Relaxed point defects in PtMg2 (I4/mcm)

Each is one defect in a periodic cell, named by the atoms that it adds and removes. Nearby atoms may have rearranged, and its site needn't be the most stable one. Unless it was free, the lattice is the bulk crystal's, which may come from another functional.

One interstitial H atom (HMg8Pt4), relaxed in r2SCAN with the lattice free:
13
Lattice="0 0 -5.5875 -6.3174 0 -11.1751 0 6.3174 -11.1751" pbc="T T T"
Pt -6.26 6.248 -26.433
Pt -6.26 6.248 -23.64
Mg -4.208 5.142 -19.476
H -6.26 3.089 -18.052
Mg -5.129 4.221 -16.679
Mg -1.995 5.142 -16.628
Pt -3.102 3.089 -15.258
Mg -5.129 1.958 -13.838
Mg -1.075 4.221 -13.838
Pt -3.102 3.089 -12.464
Mg -4.208 1.037 -11.04
Mg -1.995 1.037 -8.301
Mg -1.075 1.958 -5.504
